Relaxed surfaces of Rh2Pd3 (R-3m)

Miller indices refer to the conventional cell with roughly a = 2.8 Å, c = 33.8 Å. A slab's termination, or an adsorbate's site, needn't be the most stable one. Unless it was free, the lattice is the bulk crystal's, which may come from another functional.

A (0001) slab with OH added as an adsorbate (HOPd12Rh8), relaxed in r2SCAN with the first 12 atoms held:
22
Lattice="5.4708 0 0 -2.7354 4.7379 0 0 0 23.1775" pbc="T T F"
Pd 0 0 5.937
Pd 2.735 0 5.937
Pd -1.368 2.369 5.937
Pd 1.368 2.369 5.937
Pd 1.368 0.79 8.222
Pd 4.103 0.79 8.222
Pd 0 3.159 8.222
Pd 2.735 3.159 8.222
Rh 0 1.579 10.436
Rh 2.735 1.579 10.436
Rh -1.368 3.948 10.436
Rh 1.368 3.948 10.436
Rh 0 0 12.512
Rh 2.735 0 12.512
Rh -1.368 2.369 12.512
Rh 1.368 2.369 12.637
Pd 4.103 0.79 14.725
Pd 1.368 0.816 14.768
Pd 0.023 3.145 14.768
Pd 2.713 3.145 14.768
O -1.368 3.948 16.259
H -1.368 3.948 17.221

A (0001) slab with OH added as an adsorbate (HOPd12Rh8), relaxed in r2SCAN with the first 12 atoms held:
22
Lattice="5.4708 0 0 -2.7354 4.7379 0 0 0 23.1775" pbc="T T F"
Pd 0 0 5.937
Pd 2.735 0 5.937
Pd -1.368 2.369 5.937
Pd 1.368 2.369 5.937
Pd 1.368 0.79 8.222
Pd 4.103 0.79 8.222
Pd 0 3.159 8.222
Pd 2.735 3.159 8.222
Rh 0 1.579 10.436
Rh 2.735 1.579 10.436
Rh -1.368 3.948 10.436
Rh 1.368 3.948 10.436
Rh 4.097 2.368 12.512
Rh -0.002 4.736 12.512
Rh 2.731 4.733 12.512
Rh 1.34 2.353 12.623
Pd 4.124 0.801 14.726
Pd 2.734 3.158 14.746
Pd 1.39 0.813 14.78
Pd 0.031 3.166 14.78
O -1.112 4.095 16.355
H -0.565 4.406 17.086

A (0001) slab with OH added as an adsorbate (HOPd12Rh8), relaxed in r2SCAN with the first 12 atoms held:
22
Lattice="5.4708 0 0 -2.7354 4.7379 0 0 0 23.1775" pbc="T T F"
Pd 1.368 0.79 5.919
Pd 4.103 0.79 5.919
Pd 0 3.159 5.919
Pd 2.735 3.159 5.919
Rh 0 0 8.154
Rh 2.735 0 8.154
Rh -1.368 2.369 8.154
Rh 1.368 2.369 8.154
Rh 0 1.579 10.241
Rh 2.735 1.579 10.241
Rh -1.368 3.948 10.241
Rh 1.368 3.948 10.241
Pd 1.37 0.784 12.443
Pd 0.006 3.155 12.45
Pd 2.741 3.159 12.443
Pd 4.09 0.797 12.537
Pd 1.428 2.334 14.704
Pd -2.695 4.714 14.73
Pd -1.313 2.322 14.78
Pd 0.068 4.714 14.78
O -0.922 3.691 16.364
H -0.264 3.311 16.96
